Relaxed structures from a DFT study of interstitial Ir at the 1/2⟨110⟩ edge dislocation in Ir (Fm-3m)

They can include metastable forms and reference structures, such as a clean host or a free molecule. Learned potentials proposed many of the starting structures, and made any amorphous part.

The defect in the dipole's cell (Ir745), relaxed in PBEsol with the first 500 atoms held:
745
Lattice="42.242 0 0 0.0701 26.5451 2.3458 0 0 9.383" pbc="T T T"
Ir 19.674 1.133 0.743
Ir 2.668 1.22 0.73
Ir 16.853 1.278 0.72
Ir 5.489 1.352 0.706
Ir 8.315 1.439 0.677
Ir 11.181 1.449 0.669
Ir 14.026 1.4 0.69
Ir 28.224 7.383 0.734
Ir 30.926 7.353 0.733
Ir 33.63 7.372 0.733
Ir 36.332 7.435 0.734
Ir 25.526 7.457 0.736
Ir 39.026 7.532 0.736
Ir 22.84 7.565 0.741
Ir 41.702 7.654 0.747
Ir 22.484 0.992 0.763
Ir 42.103 1.085 0.75
Ir 20.177 7.7 0.76
Ir 2.107 7.796 0.775
Ir 17.555 7.863 0.803
Ir 4.707 7.96 0.83
Ir 7.276 8.044 0.896
Ir 9.841 8.022 0.949
Ir 12.414 8.031 0.931
Ir 14.977 8.009 0.867
Ir 6.8 3.602 1.431
Ir 9.733 3.622 1.377
Ir 12.665 3.618 1.392
Ir 23.969 3.109 1.533
Ir 21.181 3.238 1.515
Ir 40.616 3.198 1.523
Ir 1.162 3.329 1.503
Ir 18.383 3.382 1.49
Ir 3.962 3.468 1.474
Ir 15.565 3.534 1.456
Ir 26.924 9.634 1.507
Ir 29.598 9.582 1.502
Ir 32.273 9.576 1.502
Ir 34.949 9.616 1.505
Ir 24.257 9.728 1.515
Ir 37.622 9.698 1.511
Ir 40.283 9.813 1.522
Ir 0.686 9.95 1.541
Ir 21.604 9.854 1.529
Ir 21.813 16.566 1.547
Ir 18.97 10.005 1.554
Ir 3.313 10.1 1.57
Ir 5.931 10.223 1.606
Ir 13.737 10.248 1.623
Ir 16.351 10.158 1.589
Ir 8.541 10.271 1.633
Ir 11.137 10.272 1.638
Ir 0.492 16.664 1.564
Ir 19.172 16.71 1.567
Ir 3.149 16.787 1.577
Ir 16.514 16.827 1.579
Ir 5.818 16.881 1.584
Ir 8.494 16.936 1.588
Ir 11.169 16.945 1.59
Ir 13.844 16.908 1.586
Ir 8.284 5.759 2.011
Ir 11.192 5.761 1.983
Ir 14.15 5.728 2.069
Ir 17.116 5.632 2.23
Ir 5.264 5.703 2.182
Ir 25.435 5.249 2.306
Ir 28.178 5.171 2.312
Ir 36.393 5.227 2.308
Ir 39.138 5.327 2.3
Ir 22.684 5.359 2.296
Ir 41.892 5.447 2.288
Ir 19.923 5.49 2.277
Ir 2.424 5.579 2.26
Ir 25.635 11.898 2.285
Ir 22.99 12.017 2.301
Ir 38.904 11.98 2.296
Ir 41.544 12.115 2.315
Ir 20.355 12.164 2.323
Ir 1.937 12.261 2.339
Ir 20.597 18.867 2.339
Ir 21.048 25.434 2.341
Ir 1.424 25.523 2.329
Ir 4.221 25.648 2.309
Ir 18.241 25.573 2.321
Ir 7.017 25.749 2.291
Ir 15.44 25.696 2.301
Ir 9.823 25.798 2.282
Ir 12.638 25.779 2.285
Ir 17.726 12.317 2.352
Ir 4.569 12.395 2.368
Ir 15.094 12.433 2.383
Ir 7.204 12.476 2.398
Ir 9.835 12.503 2.415
Ir 12.462 12.49 2.409
Ir 1.739 18.95 2.353
Ir 17.926 18.993 2.353
Ir 4.428 19.056 2.357
Ir 7.128 19.131 2.358
Ir 15.235 19.091 2.356
Ir 9.832 19.166 2.358
Ir 12.534 19.152 2.358
Ir 6.901 1.404 3.036
Ir 12.611 1.437 3.022
Ir 9.741 1.451 3.015
Ir 21.08 1.062 3.099
Ir 1.263 1.153 3.086
Ir 18.266 1.205 3.077
Ir 4.078 1.289 3.065
Ir 15.44 1.345 3.052
Ir 26.874 7.415 3.08
Ir 29.575 7.362 3.079
Ir 32.278 7.357 3.079
Ir 34.981 7.399 3.079
Ir 24.181 7.507 3.083
Ir 37.68 7.48 3.08
Ir 21.505 7.63 3.094
Ir 40.367 7.59 3.086
Ir 0.788 7.722 3.104
Ir 18.86 7.777 3.123
Ir 3.413 7.877 3.145
Ir 24.372 14.179 3.08
Ir 21.742 14.33 3.109
Ir 0.554 14.429 3.126
Ir 19.109 14.479 3.132
Ir 3.196 14.561 3.144
Ir 16.465 14.604 3.149
Ir 19.435 21.139 3.143
Ir 2.979 21.211 3.135
Ir 5.723 21.307 3.128
Ir 13.938 21.339 3.125
Ir 16.682 21.254 3.132
Ir 8.463 21.368 3.123
Ir 11.2 21.38 3.123
Ir 16.264 7.949 3.179
Ir 5.994 8.019 3.209
Ir 13.695 8.034 3.247
Ir 5.849 14.661 3.157
Ir 8.505 14.715 3.168
Ir 11.159 14.723 3.171
Ir 13.813 14.687 3.163
Ir 8.557 8.041 3.273
Ir 11.129 8.018 3.297
Ir 8.262 3.624 3.741
Ir 11.193 3.619 3.722
Ir 19.783 3.308 3.849
Ir 2.56 3.398 3.836
Ir 5.374 3.54 3.803
Ir 16.979 3.456 3.82
Ir 14.134 3.597 3.773
Ir 28.261 9.602 3.85
Ir 30.936 9.573 3.847
Ir 33.611 9.59 3.849
Ir 25.36 3.052 3.886
Ir 22.576 3.172 3.871
Ir 42.009 3.262 3.859
Ir 25.59 9.676 3.856
Ir 36.286 9.652 3.853
Ir 22.928 9.787 3.867
Ir 38.954 9.752 3.861
Ir 20.285 9.927 3.886
Ir 41.608 9.879 3.876
Ir 2.001 10.024 3.9
Ir 17.659 10.085 3.916
Ir 4.623 10.17 3.934
Ir 23.126 16.487 3.878
Ir 20.495 16.641 3.904
Ir 1.818 16.728 3.917
Ir 4.482 16.838 3.927
Ir 17.845 16.773 3.92
Ir 7.156 16.914 3.933
Ir 9.832 16.946 3.935
Ir 12.507 16.933 3.934
Ir 15.18 16.873 3.929
Ir 1.507 23.342 3.911
Ir 20.944 23.258 3.926
Ir 18.154 23.39 3.906
Ir 4.286 23.459 3.897
Ir 7.058 23.548 3.886
Ir 15.374 23.501 3.892
Ir 9.83 23.593 3.882
Ir 12.601 23.575 3.884
Ir 15.043 10.213 3.953
Ir 7.238 10.257 3.968
Ir 9.84 10.274 3.984
Ir 12.435 10.265 3.979
Ir 9.744 5.763 4.33
Ir 6.777 5.737 4.43
Ir 12.648 5.752 4.35
Ir 15.676 5.691 4.517
Ir 24.061 5.301 4.647
Ir 37.765 5.274 4.65
Ir 21.305 5.423 4.634
Ir 40.514 5.385 4.641
Ir 1.031 5.513 4.623
Ir 3.833 5.646 4.58
Ir 18.526 5.561 4.604
Ir 26.962 11.855 4.624
Ir 24.311 11.953 4.638
Ir 5.619 25.703 4.646
Ir 14.04 25.745 4.637
Ir 8.418 25.781 4.63
Ir 11.232 25.798 4.628
Ir 26.807 5.205 4.655
Ir 40.225 12.045 4.651
Ir 21.671 12.089 4.657
Ir 0.62 12.187 4.672
Ir 19.04 12.241 4.683
Ir 3.253 12.332 4.699
Ir 5.886 12.443 4.729
Ir 16.41 12.382 4.713
Ir 13.778 12.468 4.744
Ir 21.922 18.794 4.672
Ir 19.265 18.933 4.693
Ir 3.081 19.006 4.701
Ir 16.582 19.046 4.701
Ir 5.777 19.098 4.703
Ir 13.885 19.127 4.703
Ir 8.48 19.154 4.704
Ir 11.183 19.165 4.704
Ir 22.454 25.363 4.698
Ir 19.644 25.504 4.677
Ir 2.823 25.587 4.665
Ir 16.84 25.638 4.656
Ir 8.52 12.495 4.755
Ir 11.148 12.501 4.761
Ir 19.675 1.132 5.434
Ir 42.103 1.085 5.442
Ir 2.668 1.22 5.422
Ir 16.853 1.279 5.411
Ir 5.489 1.353 5.398
Ir 8.315 1.439 5.369
Ir 11.181 1.449 5.36
Ir 14.027 1.4 5.381
Ir 28.224 7.383 5.425
Ir 30.926 7.353 5.424
Ir 33.63 7.372 5.425
Ir 36.332 7.435 5.425
Ir 25.526 7.457 5.427
Ir 39.026 7.532 5.428
Ir 22.84 7.565 5.433
Ir 41.702 7.653 5.439
Ir 23.057 14.252 5.441
Ir 22.484 0.992 5.455
Ir 20.177 7.7 5.451
Ir 2.107 7.796 5.467
Ir 17.555 7.863 5.494
Ir 4.706 7.96 5.521
Ir 20.427 14.406 5.467
Ir 41.478 14.357 5.46
Ir 1.874 14.498 5.481
Ir 17.789 14.546 5.487
Ir 4.521 14.617 5.497
Ir 7.177 14.694 5.509
Ir 9.832 14.725 5.517
Ir 12.485 14.711 5.514
Ir 15.139 14.652 5.502
Ir 20.814 21.075 5.497
Ir 1.604 21.155 5.486
Ir 18.057 21.2 5.483
Ir 4.352 21.263 5.477
Ir 7.094 21.343 5.471
Ir 15.309 21.3 5.474
Ir 9.832 21.38 5.468
Ir 12.568 21.366 5.469
Ir 7.276 8.044 5.588
Ir 9.841 8.022 5.641
Ir 12.414 8.031 5.622
Ir 14.977 8.009 5.559
Ir 15.564 3.534 6.148
Ir 6.8 3.602 6.122
Ir 9.733 3.622 6.068
Ir 12.665 3.618 6.084
Ir 23.969 3.109 6.225
Ir 21.181 3.238 6.207
Ir 40.616 3.198 6.214
Ir 1.162 3.329 6.194
Ir 18.384 3.381 6.181
Ir 3.962 3.468 6.166
Ir 26.924 9.634 6.198
Ir 29.598 9.582 6.194
Ir 32.273 9.576 6.193
Ir 34.949 9.616 6.197
Ir 24.257 9.728 6.206
Ir 37.622 9.698 6.203
Ir 40.283 9.813 6.213
Ir 0.686 9.95 6.232
Ir 21.604 9.854 6.221
Ir 18.97 10.005 6.245
Ir 21.813 16.566 6.238
Ir 2.897 23.403 6.249
Ir 16.763 23.449 6.244
Ir 5.673 23.508 6.236
Ir 13.988 23.544 6.232
Ir 8.444 23.577 6.229
Ir 11.215 23.592 6.228
Ir 3.313 10.1 6.262
Ir 5.931 10.223 6.298
Ir 13.737 10.248 6.314
Ir 16.351 10.158 6.28
Ir 8.541 10.271 6.324
Ir 11.137 10.272 6.33
Ir 0.492 16.664 6.256
Ir 19.172 16.71 6.259
Ir 3.149 16.787 6.269
Ir 16.514 16.827 6.271
Ir 5.818 16.881 6.276
Ir 8.494 16.936 6.28
Ir 11.169 16.945 6.281
Ir 13.844 16.908 6.277
Ir 19.548 23.326 6.261
Ir 8.284 5.759 6.702
Ir 11.192 5.761 6.675
Ir 14.15 5.728 6.76
Ir 17.116 5.632 6.922
Ir 5.264 5.703 6.873
Ir 25.435 5.249 6.998
Ir 28.178 5.17 7.004
Ir 36.393 5.227 7
Ir 39.138 5.327 6.992
Ir 22.684 5.359 6.987
Ir 41.892 5.447 6.98
Ir 19.923 5.49 6.968
Ir 2.424 5.579 6.952
Ir 25.635 11.898 6.976
Ir 22.99 12.017 6.993
Ir 38.904 11.98 6.988
Ir 41.544 12.115 7.006
Ir 20.355 12.164 7.015
Ir 1.936 12.261 7.031
Ir 17.726 12.317 7.043
Ir 20.597 18.867 7.031
Ir 1.739 18.95 7.044
Ir 17.926 18.993 7.044
Ir 4.428 19.056 7.048
Ir 7.128 19.131 7.049
Ir 15.235 19.091 7.048
Ir 9.832 19.166 7.05
Ir 12.534 19.152 7.049
Ir 21.048 25.434 7.033
Ir 1.424 25.523 7.02
Ir 4.221 25.648 7.001
Ir 18.241 25.573 7.013
Ir 7.017 25.749 6.983
Ir 15.441 25.696 6.992
Ir 9.823 25.798 6.973
Ir 12.638 25.779 6.977
Ir 4.569 12.395 7.059
Ir 15.094 12.433 7.075
Ir 7.204 12.476 7.089
Ir 9.835 12.503 7.106
Ir 12.462 12.49 7.101
Ir 15.44 1.345 7.743
Ir 6.901 1.405 7.728
Ir 12.611 1.437 7.714
Ir 9.741 1.451 7.706
Ir 21.08 1.062 7.791
Ir 1.264 1.153 7.778
Ir 18.266 1.205 7.769
Ir 4.078 1.289 7.756
Ir 26.874 7.415 7.772
Ir 29.575 7.362 7.77
Ir 32.278 7.357 7.77
Ir 34.981 7.399 7.771
Ir 24.181 7.507 7.775
Ir 37.68 7.48 7.772
Ir 21.505 7.63 7.786
Ir 40.367 7.59 7.777
Ir 0.788 7.722 7.796
Ir 18.86 7.777 7.815
Ir 3.413 7.877 7.837
Ir 24.372 14.179 7.771
Ir 21.742 14.33 7.801
Ir 0.554 14.429 7.817
Ir 19.109 14.479 7.824
Ir 3.196 14.561 7.835
Ir 16.465 14.604 7.841
Ir 5.849 14.661 7.849
Ir 19.435 21.139 7.835
Ir 2.979 21.211 7.827
Ir 5.723 21.307 7.819
Ir 13.938 21.339 7.817
Ir 16.682 21.254 7.824
Ir 8.463 21.368 7.815
Ir 11.2 21.38 7.814
Ir 16.264 7.949 7.87
Ir 5.994 8.019 7.9
Ir 13.695 8.034 7.938
Ir 8.505 14.715 7.86
Ir 11.159 14.723 7.863
Ir 13.813 14.687 7.855
Ir 8.558 8.041 7.964
Ir 11.129 8.018 7.988
Ir 8.262 3.625 8.433
Ir 11.194 3.619 8.413
Ir 19.783 3.308 8.541
Ir 2.56 3.398 8.527
Ir 5.374 3.54 8.494
Ir 16.979 3.456 8.511
Ir 14.134 3.597 8.465
Ir 28.261 9.602 8.542
Ir 30.935 9.573 8.539
Ir 33.611 9.59 8.54
Ir 25.59 9.676 8.547
Ir 36.286 9.652 8.545
Ir 25.359 3.052 8.578
Ir 22.576 3.172 8.562
Ir 42.009 3.262 8.551
Ir 22.928 9.787 8.558
Ir 38.954 9.752 8.553
Ir 20.285 9.927 8.577
Ir 41.608 9.879 8.567
Ir 2.001 10.024 8.591
Ir 17.659 10.085 8.608
Ir 4.623 10.17 8.625
Ir 15.043 10.213 8.644
Ir 23.126 16.487 8.569
Ir 20.495 16.641 8.596
Ir 1.818 16.728 8.609
Ir 4.482 16.838 8.619
Ir 17.845 16.773 8.612
Ir 7.156 16.914 8.624
Ir 9.832 16.946 8.627
Ir 12.507 16.933 8.625
Ir 15.18 16.873 8.62
Ir 1.507 23.342 8.603
Ir 20.944 23.258 8.617
Ir 18.154 23.39 8.598
Ir 4.286 23.459 8.588
Ir 7.058 23.548 8.577
Ir 15.374 23.501 8.583
Ir 9.83 23.593 8.574
Ir 12.601 23.575 8.575
Ir 7.238 10.257 8.659
Ir 9.84 10.274 8.675
Ir 12.435 10.265 8.671
Ir 9.744 5.764 9.022
Ir 12.648 5.752 9.041
Ir 6.776 5.737 9.122
Ir 15.676 5.691 9.209
Ir 26.807 5.205 9.347
Ir 24.061 5.301 9.339
Ir 37.765 5.274 9.342
Ir 21.305 5.423 9.326
Ir 40.515 5.385 9.332
Ir 1.031 5.513 9.315
Ir 3.833 5.646 9.271
Ir 18.526 5.561 9.295
Ir 26.962 11.855 9.315
Ir 24.311 11.953 9.33
Ir 40.225 12.045 9.342
Ir 21.671 12.089 9.349
Ir 16.84 25.638 9.348
Ir 5.619 25.703 9.337
Ir 14.04 25.745 9.329
Ir 8.418 25.781 9.322
Ir 11.232 25.798 9.319
Ir 0.62 12.187 9.363
Ir 19.04 12.241 9.374
Ir 3.253 12.332 9.39
Ir 5.886 12.443 9.421
Ir 16.41 12.382 9.404
Ir 8.52 12.495 9.446
Ir 13.777 12.468 9.436
Ir 21.922 18.794 9.363
Ir 19.265 18.933 9.385
Ir 3.081 19.006 9.393
Ir 16.582 19.046 9.392
Ir 5.777 19.098 9.395
Ir 13.885 19.127 9.395
Ir 8.48 19.154 9.395
Ir 11.183 19.165 9.395
Ir 22.454 25.363 9.389
Ir 19.644 25.504 9.369
Ir 2.823 25.587 9.356
Ir 11.148 12.501 9.452
Ir 23.057 14.252 10.132
Ir 20.427 14.406 10.159
Ir 41.478 14.357 10.152
Ir 1.874 14.498 10.172
Ir 17.789 14.546 10.179
Ir 4.521 14.617 10.188
Ir 7.177 14.694 10.201
Ir 9.832 14.725 10.209
Ir 12.485 14.711 10.206
Ir 15.139 14.652 10.194
Ir 20.814 21.075 10.189
Ir 1.604 21.155 10.178
Ir 18.057 21.2 10.175
Ir 4.352 21.263 10.168
Ir 7.094 21.343 10.162
Ir 15.309 21.3 10.166
Ir 9.832 21.38 10.16
Ir 12.568 21.366 10.161
Ir 2.897 23.403 10.941
Ir 16.763 23.449 10.936
Ir 5.673 23.508 10.928
Ir 13.988 23.544 10.924
Ir 8.444 23.577 10.92
Ir 11.215 23.592 10.92
Ir 19.548 23.326 10.952
Ir 30.881 0.64 0.745
Ir 28.077 0.743 0.749
Ir 33.706 0.696 0.758
Ir 36.518 0.831 0.757
Ir 25.265 0.885 0.764
Ir 39.316 0.969 0.759
Ir 29.524 2.91 1.526
Ir 32.284 2.882 1.528
Ir 26.752 3.002 1.527
Ir 35.048 2.959 1.523
Ir 37.832 3.082 1.526
Ir 29.675 16.194 1.523
Ir 32.275 16.167 1.513
Ir 34.873 16.244 1.523
Ir 27.065 16.297 1.524
Ir 24.445 16.423 1.534
Ir 37.489 16.36 1.533
Ir 40.102 16.52 1.553
Ir 30.916 5.118 2.305
Ir 33.648 5.139 2.304
Ir 28.29 11.822 2.287
Ir 30.944 11.775 2.28
Ir 33.603 11.789 2.286
Ir 36.254 11.879 2.296
Ir 31.027 18.332 2.323
Ir 28.468 18.444 2.314
Ir 33.517 18.387 2.321
Ir 36.102 18.506 2.299
Ir 25.875 18.583 2.319
Ir 23.255 18.719 2.33
Ir 38.694 18.674 2.33
Ir 41.324 18.816 2.347
Ir 29.452 24.987 2.307
Ir 32.511 25.032 2.31
Ir 26.599 25.194 2.343
Ir 23.819 25.32 2.344
Ir 40.895 25.405 2.339
Ir 35.273 25.106 2.357
Ir 38.118 25.277 2.351
Ir 34.64 20.55 2.981
Ir 32.28 0.622 3.105
Ir 29.459 0.712 3.103
Ir 35.104 0.75 3.108
Ir 26.662 0.825 3.108
Ir 23.865 0.946 3.109
Ir 37.917 0.899 3.103
Ir 40.715 1.033 3.101
Ir 29.641 13.997 3.07
Ir 32.275 13.971 3.063
Ir 34.901 14.043 3.082
Ir 27.005 14.074 3.078
Ir 37.537 14.152 3.095
Ir 40.165 14.284 3.107
Ir 27.529 20.748 3.147
Ir 37.194 20.816 3.12
Ir 24.817 20.872 3.135
Ir 22.125 21 3.139
Ir 39.845 20.963 3.129
Ir 0.288 21.091 3.136
Ir 30.275 20.62 3.161
Ir 31.604 22.949 3.478
Ir 30.904 2.884 3.874
Ir 33.658 2.907 3.87
Ir 28.132 2.962 3.879
Ir 36.431 3.01 3.867
Ir 39.223 3.144 3.869
Ir 28.374 16.242 3.868
Ir 30.987 16.162 3.873
Ir 33.552 16.209 3.87
Ir 36.17 16.313 3.874
Ir 25.754 16.353 3.875
Ir 38.788 16.452 3.894
Ir 41.415 16.591 3.907
Ir 29.042 22.827 3.921
Ir 26.358 23.009 3.893
Ir 23.647 23.133 3.915
Ir 38.282 23.091 3.931
Ir 41.018 23.227 3.916
Ir 35.464 22.927 3.962
Ir 33.133 21.584 4.54
Ir 32.283 5.124 4.648
Ir 35.017 5.175 4.649
Ir 29.615 11.783 4.632
Ir 32.274 11.783 4.631
Ir 34.928 11.831 4.639
Ir 37.581 11.921 4.643
Ir 29.783 18.378 4.647
Ir 34.744 18.442 4.648
Ir 29.552 5.133 4.652
Ir 27.195 18.518 4.657
Ir 24.576 18.647 4.671
Ir 37.351 18.619 4.675
Ir 39.992 18.748 4.686
Ir 0.408 18.881 4.696
Ir 32.234 19.127 4.688
Ir 30.876 25.038 4.735
Ir 33.858 25.023 4.704
Ir 27.996 25.134 4.687
Ir 36.703 25.19 4.681
Ir 25.203 25.259 4.69
Ir 39.502 25.344 4.69
Ir 42.285 25.468 4.681
Ir 30.891 0.633 5.442
Ir 33.698 0.682 5.444
Ir 39.317 0.97 5.449
Ir 28.324 14.027 5.42
Ir 30.954 13.976 5.413
Ir 33.581 14.02 5.421
Ir 25.69 14.13 5.429
Ir 36.218 14.094 5.431
Ir 38.849 14.216 5.446
Ir 28.072 0.751 5.451
Ir 36.525 0.839 5.457
Ir 25.268 0.882 5.455
Ir 28.921 20.66 5.521
Ir 35.755 20.748 5.474
Ir 26.176 20.807 5.479
Ir 23.489 20.936 5.478
Ir 38.492 20.899 5.469
Ir 41.163 21.03 5.478
Ir 29.524 2.905 6.219
Ir 32.282 2.89 6.212
Ir 26.748 3.006 6.226
Ir 35.046 2.956 6.215
Ir 37.837 3.088 6.218
Ir 29.686 16.214 6.205
Ir 32.257 16.222 6.195
Ir 27.066 16.295 6.215
Ir 34.856 16.263 6.213
Ir 24.444 16.421 6.224
Ir 37.472 16.384 6.231
Ir 40.097 16.522 6.245
Ir 30.492 22.775 6.164
Ir 27.757 22.922 6.22
Ir 36.898 23.032 6.291
Ir 25.025 23.071 6.253
Ir 22.285 23.198 6.264
Ir 39.642 23.166 6.269
Ir 0.15 23.288 6.26
Ir 34.155 22.886 6.408
Ir 32.178 20.858 6.683
Ir 30.916 5.123 6.995
Ir 33.647 5.141 6.994
Ir 28.289 11.816 6.976
Ir 30.944 11.774 6.977
Ir 33.604 11.791 6.978
Ir 36.257 11.872 6.984
Ir 28.45 18.436 6.993
Ir 33.495 18.415 6.975
Ir 25.873 18.584 7.005
Ir 30.959 18.599 7.029
Ir 36.059 18.551 7.008
Ir 23.252 18.717 7.019
Ir 38.677 18.683 7.023
Ir 41.319 18.818 7.038
Ir 32.355 24.853 7.024
Ir 29.456 25.036 7.039
Ir 26.603 25.192 7.037
Ir 23.819 25.316 7.034
Ir 38.106 25.279 7.038
Ir 40.892 25.405 7.031
Ir 35.31 25.132 7.053
Ir 29.495 0.663 7.786
Ir 32.289 0.652 7.773
Ir 26.676 0.809 7.793
Ir 35.113 0.761 7.794
Ir 23.87 0.944 7.8
Ir 37.924 0.909 7.798
Ir 40.716 1.033 7.792
Ir 29.642 14.004 7.76
Ir 32.272 13.984 7.752
Ir 34.901 14.042 7.768
Ir 27.004 14.07 7.769
Ir 37.534 14.153 7.785
Ir 40.166 14.282 7.797
Ir 27.512 20.727 7.807
Ir 37.143 20.83 7.792
Ir 24.819 20.872 7.83
Ir 22.136 21.003 7.831
Ir 39.825 20.965 7.819
Ir 0.278 21.092 7.827
Ir 34.474 20.662 7.886
Ir 30.979 16.205 8.546
Ir 29.104 22.786 8.483
Ir 28.143 2.945 8.562
Ir 30.905 2.887 8.559
Ir 33.663 2.914 8.56
Ir 36.441 3.021 8.563
Ir 39.227 3.146 8.563
Ir 28.368 16.231 8.554
Ir 33.557 16.226 8.555
Ir 36.17 16.311 8.566
Ir 25.752 16.353 8.565
Ir 38.79 16.446 8.582
Ir 41.416 16.591 8.597
Ir 26.395 23.003 8.587
Ir 23.666 23.135 8.604
Ir 38.272 23.1 8.623
Ir 41.018 23.227 8.607
Ir 32.683 22.664 8.702
Ir 35.531 22.954 8.662
Ir 30.888 20.708 8.819
Ir 29.551 5.133 9.342
Ir 32.281 5.12 9.343
Ir 35.014 5.175 9.341
Ir 29.614 11.786 9.321
Ir 32.275 11.787 9.315
Ir 34.933 11.823 9.325
Ir 37.583 11.918 9.332
Ir 27.174 18.531 9.341
Ir 34.796 18.454 9.338
Ir 29.727 18.357 9.353
Ir 32.273 18.502 9.374
Ir 24.566 18.649 9.36
Ir 37.385 18.608 9.355
Ir 40.004 18.747 9.374
Ir 0.409 18.883 9.387
Ir 30.969 24.926 9.382
Ir 33.835 25.017 9.377
Ir 28.024 25.099 9.369
Ir 36.721 25.215 9.4
Ir 25.21 25.253 9.38
Ir 39.505 25.344 9.382
Ir 42.285 25.468 9.372
Ir 28.322 14.024 10.109
Ir 30.954 13.977 10.098
Ir 33.595 13.999 10.104
Ir 25.69 14.13 10.119
Ir 36.223 14.088 10.121
Ir 38.856 14.204 10.134
Ir 35.832 20.752 10.118
Ir 28.742 20.626 10.183
Ir 26.133 20.814 10.181
Ir 23.471 20.937 10.174
Ir 38.493 20.897 10.16
Ir 41.162 21.03 10.17
Ir 30.49 22.561 10.624
Ir 32.422 20.755 10.882
Ir 27.757 22.941 10.941
Ir 25.013 23.076 10.948
Ir 0.15 23.286 10.949
Ir 34.141 22.813 10.966
Ir 36.889 23.036 10.999
Ir 22.283 23.199 10.957
Ir 39.642 23.165 10.956
